Relaxed structures: C2/m Pt3Si(10-1) on Fd-3m MgAl2O4(110)

1 cell of Pt3Si(10-1) on 1 of MgAl2O4(110), with [101] along [1-10]; the film is strained by +2.8% and +1.5% in the plane and −1.3% along its normal. The learned potential PET-MAD placed the film on the substrate, for up to three pairs of terminations. DFT then relaxed up to 6 Å on each side of the interface, with the rest of the substrate held and the rest of the film rigid, and the same atoms of each slab alone.

The interface (28 Al, 14 Mg, 56 O, 30 Pt and 10 Si atoms), relaxed in r2SCAN+rVV10:
138
Lattice="5.7005 0 0 0 8.0617 0 0 0 48" pbc="T T F"
O 3.697 4.549 7.229
O 2.929 1.198 7.434
Al 3.006 3.001 7.562
Mg 2.95 5.984 8.428
O 1.476 2.97 8.492
Mg 5.477 4.125 8.48
O 1.402 7.169 8.637
Al 1.571 0.89 8.708
O 4.378 7.204 8.745
Al 4.166 0.88 8.85
O 4.21 2.736 8.893
O 0.067 0.906 9.768
Al 0.059 6.991 9.921
O 2.78 1.151 10.051
O 0.004 5.119 10.149
Al 2.868 3.035 10.196
O 2.862 4.902 10.176
Mg 0.008 1.99 11.432
O 1.563 3.14 11.49
O 4.139 3.13 11.542
Al 1.419 5.048 11.456
Al 4.286 5.063 11.47
O 1.259 6.923 11.461
O 4.456 6.942 11.481
Mg 2.849 7.974 11.536
O 2.85 4.93 12.744
O 0 5.147 12.744
Al 2.85 3.023 12.897
Al 0 7.054 12.897
O 0 0.899 13.05
O 2.85 1.116 13.05
Al 1.425 1.008 14.322
Al 4.275 1.008 14.322
O 1.578 2.915 14.322
O 4.122 2.915 14.322
Mg 0 4.031 14.322
Mg 2.85 6.046 14.322
O 1.272 7.162 14.322
O 4.429 7.162 14.322
O 0 0.899 15.594
O 2.85 1.116 15.594
Al 2.85 3.023 15.747
Al 0 7.054 15.747
O 2.85 4.93 15.901
O 0 5.147 15.901
Mg 2.85 0 17.173
Mg 0 2.015 17.173
O 1.578 3.131 17.173
O 4.122 3.131 17.173
Al 1.425 5.039 17.173
Al 4.275 5.039 17.173
O 1.272 6.946 17.173
O 4.429 6.946 17.173
O 2.85 4.93 18.444
O 0 5.147 18.444
Al 2.85 3.023 18.598
Al 0 7.054 18.598
O 0 0.899 18.751
O 2.85 1.116 18.751
Al 1.425 1.008 20.023
Al 4.275 1.008 20.023
O 1.578 2.915 20.023
O 4.122 2.915 20.023
Mg 0 4.031 20.023
Mg 2.85 6.046 20.023
O 1.272 7.162 20.023
O 4.429 7.162 20.023
O 0 0.899 21.295
O 2.85 1.116 21.295
Al 2.85 3.023 21.448
Al 0 7.054 21.448
O 2.85 4.93 21.601
O 0 5.147 21.601
Mg 2.847 7.99 22.813
Mg 0.004 2.019 22.887
O 4.123 3.136 22.863
O 1.568 3.152 22.867
Al 1.421 5.047 22.882
Al 4.282 5.046 22.874
O 1.254 6.93 22.867
O 4.451 6.941 22.861
O 2.869 4.936 24.16
O 5.694 5.103 24.181
O 2.801 1.175 24.295
Al 2.837 3.07 24.254
Al 0.01 6.98 24.381
O 0.041 0.965 24.552
Al 4.157 0.901 25.519
Al 1.533 0.848 25.562
O 1.35 7.147 25.609
O 4.368 7.241 25.571
O 4.197 2.722 25.67
O 1.617 3.061 25.781
Mg 5.601 4.06 25.842
Mg 2.912 6.07 25.801
O 2.779 1.066 26.861
Al 2.95 2.914 27.018
O 3.901 4.779 26.957
Si 4.299 4.988 28.552
Pt 1.648 0.904 28.924
Pt 0.309 3.478 29.322
Pt 0.296 6.477 29.348
Pt 3.114 6.795 29.437
Pt 3.163 3.102 29.452
Pt 4.742 0.926 30.205
Si 1.872 4.978 30.346
Si 1.325 0.944 31.132
Pt 4.299 4.969 31.36
Pt 3.005 2.38 32.103
Pt 0.131 2.788 32.068
Pt 0.152 7.142 32.072
Pt 3.022 7.561 32.092
Pt 1.765 4.956 32.707
Si 4.648 0.932 33.095
Si 4.124 4.966 33.67
Pt 1.308 0.935 33.951
Pt 2.914 3.152 34.699
Pt 0.064 3.513 34.7
Pt 0.066 6.419 34.699
Pt 2.915 6.78 34.7
Pt 4.522 0.934 35.449
Si 1.683 4.966 35.769
Si 1.232 0.939 36.304
Pt 4.081 4.97 36.675
Pt 2.851 2.397 37.341
Pt 0.023 2.795 37.315
Pt 0.023 7.144 37.314
Pt 2.85 7.541 37.341
Pt 1.614 4.97 38.083
Si 4.546 0.938 38.277
Si 4.006 4.966 39.051
Pt 1.158 0.938 39.167
Pt 2.778 3.128 40.019
Pt 5.606 3.451 39.994
Pt 5.605 6.485 39.993
Pt 2.779 6.808 40.017
Pt 4.317 0.936 40.474
Si 1.549 4.97 40.791

The strained slab of C2/m Pt3Si(10-1) alone (30 Pt and 10 Si atoms), relaxed in r2SCAN+rVV10:
40
Lattice="5.7005 0 0 0 8.0617 0 0 0 25.6" pbc="T T F"
Si 4.351 4.972 6.729
Pt 1.57 0.942 7.059
Pt 3.118 3.122 7.492
Pt 0.305 3.454 7.528
Pt 0.305 6.491 7.527
Pt 3.118 6.822 7.492
Pt 4.73 0.942 8.305
Si 1.914 4.972 8.463
Si 1.33 0.941 9.267
Pt 4.295 4.972 9.434
Pt 3.024 2.398 10.158
Pt 0.148 2.797 10.185
Pt 0.147 7.147 10.185
Pt 3.023 7.545 10.159
Pt 1.797 4.972 10.83
Si 4.636 0.941 11.19
Si 4.164 4.972 11.769
Pt 1.345 0.94 12.045
Pt 2.952 3.157 12.793
Pt 0.101 3.518 12.794
Pt 0.103 6.424 12.793
Pt 2.952 6.785 12.794
Pt 4.559 0.94 13.543
Si 1.721 4.971 13.863
Si 1.269 0.944 14.398
Pt 4.119 4.975 14.77
Pt 2.888 2.402 15.435
Pt 0.06 2.8 15.409
Pt 0.06 7.149 15.408
Pt 2.888 7.546 15.435
Pt 1.651 4.975 16.177
Si 4.583 0.943 16.371
Si 4.043 4.971 17.146
Pt 1.195 0.943 17.261
Pt 2.816 3.133 18.113
Pt 5.643 3.455 18.088
Pt 5.642 6.49 18.087
Pt 2.816 6.812 18.111
Pt 4.354 0.941 18.568
Si 1.586 4.975 18.886
